Relaxed crystal structures

MnS (Pbcm), relaxed in r2SCAN:
{"group": "Pbcm", "cell": {"a": 3.763, "b": 7.347, "c": 6.841}, "sites": [["Mn", "4d", 0.2426, 0.178, 0.25], ["S", "4d", 0.2605, 0.8622, 0.25]]}

Rb2Mn3S4 (Fmmm), relaxed in r2SCAN:
{"group": "Fmmm", "cell": {"a": 6.415, "b": 9.943, "c": 14.601}, "sites": [["Mn", "4b", 0, 0, 0.5], ["Mn", "8e", 0.25, 0.25, 0], ["S", "16m", 0, 0.3348, 0.112], ["Rb", "8i", 0, 0, 0.1783]]}
